Relaxed surfaces of Nb2AlC (P63/mmc)

Miller indices refer to the conventional cell with roughly a = 3.1 Å, c = 13.9 Å. A slab's termination, or an adsorbate's site, needn't be the most stable one. Unless it was free, the lattice is the bulk crystal's, which may come from another functional.

A (0001) slab with O added as an adsorbate (Al6C6Nb12O), relaxed in r2SCAN with the first 15 atoms held:
25
Lattice="0 5.3755 0 -4.6553 2.6878 0 0 0 26.4937" pbc="T T F"
Al -3.104 1.792 6.169
Al 0 1.792 6.169
Al -1.552 4.48 6.169
Nb -1.552 0.896 8.384
Nb -3.104 3.584 8.384
Nb 0 3.584 8.384
C 0 0 9.629
C -1.552 2.688 9.629
C -3.104 5.376 9.629
Nb -3.104 1.792 10.877
Nb 0 1.792 10.877
Nb -1.552 4.48 10.877
Al -1.552 0.896 13.117
Al -3.104 3.584 13.117
Al 0 3.584 13.117
Nb -3.103 1.792 15.36
Nb 0 1.792 15.392
Nb -1.552 4.479 15.392
C -4.639 2.678 16.608
C -1.568 2.678 16.608
C -3.103 5.394 16.608
Nb -1.603 0.925 17.818
Nb -3.104 3.525 17.818
Nb -4.604 6.301 17.818
O -3.103 1.791 18.953

A (0001) slab with O added as an adsorbate (Al6C6Nb12O), relaxed in r2SCAN with the first 15 atoms held:
25
Lattice="0 5.3755 0 -4.6553 2.6878 0 0 0 26.4937" pbc="T T F"
Al -3.104 1.792 6.169
Al 0 1.792 6.169
Al -1.552 4.48 6.169
Nb -1.552 0.896 8.384
Nb -3.104 3.584 8.384
Nb 0 3.584 8.384
C 0 0 9.629
C -1.552 2.688 9.629
C -3.104 5.376 9.629
Nb -3.104 1.792 10.877
Nb 0 1.792 10.877
Nb -1.552 4.48 10.877
Al -1.552 0.896 13.117
Al -3.104 3.584 13.117
Al 0 3.584 13.117
Nb -3.078 1.777 15.365
Nb 0 1.821 15.365
Nb -1.577 4.465 15.365
C 0 0 16.487
C -1.552 2.688 16.673
C -3.104 5.376 16.673
Nb -1.467 0.847 17.835
Nb -3.188 3.535 17.835
Nb 0 3.681 17.835
O 0 0 19.049

A (0001) slab with O added as an adsorbate (Al6C6Nb12O), relaxed in HSE06+D4 with the first 15 atoms held:
25
Lattice="0 5.3755 0 -4.6553 2.6878 0 0 0 26.4937" pbc="T T F"
Al -3.104 1.792 6.169
Al 0 1.792 6.169
Al -1.552 4.48 6.169
Nb -1.552 0.896 8.384
Nb -3.104 3.584 8.384
Nb 0 3.584 8.384
C 0 0 9.629
C -1.552 2.688 9.629
C -3.104 5.376 9.629
Nb -3.104 1.792 10.877
Nb 0 1.792 10.877
Nb -1.552 4.48 10.877
Al -1.552 0.896 13.117
Al -3.104 3.584 13.117
Al 0 3.584 13.117
Nb -3.103 1.792 15.313
Nb 0 1.792 15.353
Nb -1.552 4.479 15.353
C -4.642 2.68 16.539
C -1.565 2.68 16.539
C -3.103 5.391 16.539
Nb -1.607 0.928 17.724
Nb -3.104 3.52 17.724
Nb -4.6 6.303 17.724
O -3.103 1.791 18.841
